Relaxed surfaces of SmTh3N4 (Pm-3m)

Miller indices refer to the conventional cell with roughly a = 5.1 Å. A slab's termination, or an adsorbate's site, needn't be the most stable one. Unless it was free, the lattice is the bulk crystal's, which may come from another functional.

A (100) slab (8 N, 2 Sm and 6 Th atoms), relaxed in RPBE with the first 8 atoms held:
16
Lattice="5.175 0 0 0 5.175 0 0 0 23.3825" pbc="T T F"
Sm 0 0 10.397
N 2.587 0 10.397
N 0 2.587 10.397
Th 2.587 2.587 10.397
N 0 0 12.985
Th 2.587 0 12.985
Th 0 2.587 12.985
N 2.587 2.587 12.985
N 0 0 7.848
Th 2.587 0 7.929
Th 0 2.587 7.929
N 2.587 2.587 7.881
Sm 0 0 15.439
N 2.587 0 15.473
N 0 2.587 15.473
Th 2.587 2.587 15.503

A (100) slab (8 N, 2 Sm and 6 Th atoms), relaxed in RPBE with the first 8 atoms held:
16
Lattice="5.175 0 0 0 5.175 0 0 0 23.3825" pbc="T T F"
N 0 0 6.598
N 2.587 2.587 6.631
Th 2.587 0 6.679
Th 0 2.587 6.679
Sm 0 0 9.147
N 2.587 0 9.147
N 0 2.587 9.147
Th 2.587 2.587 9.147
Th 2.587 0 11.695
Th 0 2.587 11.695
N 0 0 11.851
N 2.587 2.587 11.971
Sm 0 0 14.219
N 2.587 0 14.174
N 0 2.587 14.174
Th 2.587 2.587 14.308

A (100) slab with H added as an adsorbate (1 H, 16 N, 4 Sm and 12 Th atoms), relaxed in RPBE with the first 16 atoms held:
33
Lattice="5.175 5.175 0 -5.175 5.175 0 0 0 23.3825" pbc="T T F"
N 0 0 6.598
N -2.587 2.587 6.631
N 2.587 2.587 6.631
N 0 5.175 6.598
Th 0 2.587 6.679
Th -2.587 5.175 6.679
Th 2.587 5.175 6.679
Th 0 7.762 6.679
Sm 0 0 9.147
Th -2.587 2.587 9.147
N 0 2.587 9.147
Th 2.587 2.587 9.147
N -2.587 5.175 9.147
Sm 0 5.175 9.147
N 2.587 5.175 9.147
N 0 7.762 9.147
Th 0.012 2.573 11.724
Th -2.602 5.187 11.724
Th 2.598 5.168 11.697
Th -0.007 7.773 11.697
N 0.006 0.006 11.887
N -0.011 5.164 11.852
N -2.579 2.596 11.955
N 2.581 2.581 12.006
N 2.503 5.318 14.073
N 0.143 7.678 14.073
N 0.057 2.573 14.201
N -2.602 5.232 14.201
Sm 0.01 5.185 14.207
Th 2.558 7.733 14.304
Th 2.607 2.607 14.398
Sm 5.134 5.134 14.36
H 3.89 3.89 15.999

A (100) slab with H added as an adsorbate (1 H, 16 N, 4 Sm and 12 Th atoms), relaxed in RPBE with the first 16 atoms held:
33
Lattice="5.175 5.175 0 -5.175 5.175 0 0 0 23.3825" pbc="T T F"
Th -2.587 2.587 6.629
Th 2.587 2.587 6.629
Sm 0 0 6.693
N 0 2.587 6.659
N -2.587 5.175 6.659
Sm 0 5.175 6.693
N 2.587 5.175 6.659
N 0 7.762 6.659
N 0 0 9.147
N -2.587 2.587 9.147
Th 0 2.587 9.147
N 2.587 2.587 9.147
Th -2.587 5.175 9.147
N 0 5.175 9.147
Th 2.587 5.175 9.147
Th 0 7.762 9.147
Sm 0.01 0.01 11.69
Th -2.569 2.606 11.713
Th 2.575 2.575 11.69
Sm -0.01 5.165 11.703
N 2.58 5.186 11.937
N 0.011 7.755 11.937
N 0.001 2.589 11.992
N -2.586 5.176 11.992
N 2.691 2.691 14.077
N -2.574 2.601 14.204
N 5.08 5.08 14.176
N 0.008 5.183 14.302
Th 2.599 5.166 14.253
Th -0.009 7.774 14.253
Th 0.035 2.555 14.355
Th -2.62 5.21 14.355
H 1.353 1.353 16.011

A (100) slab with H added as an adsorbate (1 H, 16 N, 4 Sm and 12 Th atoms), relaxed in RPBE with the first 16 atoms held:
33
Lattice="5.175 5.175 0 -5.175 5.175 0 0 0 23.3825" pbc="T T F"
N 0 0 6.598
N -2.587 2.587 6.631
N 2.587 2.587 6.631
N 0 5.175 6.598
Th 0 2.587 6.679
Th -2.587 5.175 6.679
Th 2.587 5.175 6.679
Th 0 7.762 6.679
Sm 0 0 9.147
Th -2.587 2.587 9.147
N 0 2.587 9.147
Th 2.587 2.587 9.147
N -2.587 5.175 9.147
Sm 0 5.175 9.147
N 2.587 5.175 9.147
N 0 7.762 9.147
Th 0.014 2.587 11.71
Th -2.587 5.189 11.71
Th 2.587 5.161 11.71
Th -0.014 7.762 11.71
N 0 0 11.884
N 2.587 2.587 11.882
N 0 5.175 11.884
N -2.587 2.587 11.992
N -0.032 2.587 14.154
N -2.587 5.143 14.154
N 2.587 5.207 14.154
N 0.032 7.762 14.154
Sm 0 0 14.254
Th -2.587 2.587 14.323
Sm 0 5.175 14.254
Th 2.587 2.587 14.448
H 2.587 2.587 16.671

A (100) slab with S added as an adsorbate (16 N, 1 S, 4 Sm and 12 Th atoms), relaxed in RPBE with the first 16 atoms held:
33
Lattice="5.175 5.175 0 -5.175 5.175 0 0 0 23.3825" pbc="T T F"
Th -2.587 2.587 6.629
Th 2.587 2.587 6.629
Sm 0 0 6.693
N 0 2.587 6.659
N -2.587 5.175 6.659
Sm 0 5.175 6.693
N 2.587 5.175 6.659
N 0 7.762 6.659
N 0 0 9.147
N -2.587 2.587 9.147
Th 0 2.587 9.147
N 2.587 2.587 9.147
Th -2.587 5.175 9.147
N 0 5.175 9.147
Th 2.587 5.175 9.147
Th 0 7.762 9.147
Sm 0.016 0.016 11.716
Th -2.565 2.61 11.74
Th 2.568 2.568 11.706
Sm -0.013 5.162 11.729
N 2.572 5.197 11.94
N 0.022 7.747 11.94
N -0.005 2.59 11.976
N -2.585 5.17 11.976
N 2.748 2.748 14.015
N 5.025 5.025 14.134
N -2.574 2.601 14.199
N 0.002 5.177 14.285
Th 2.611 5.154 14.289
Th -0.021 7.786 14.289
Th 0.033 2.569 14.438
Th -2.606 5.208 14.438
S 1.408 1.408 16.553
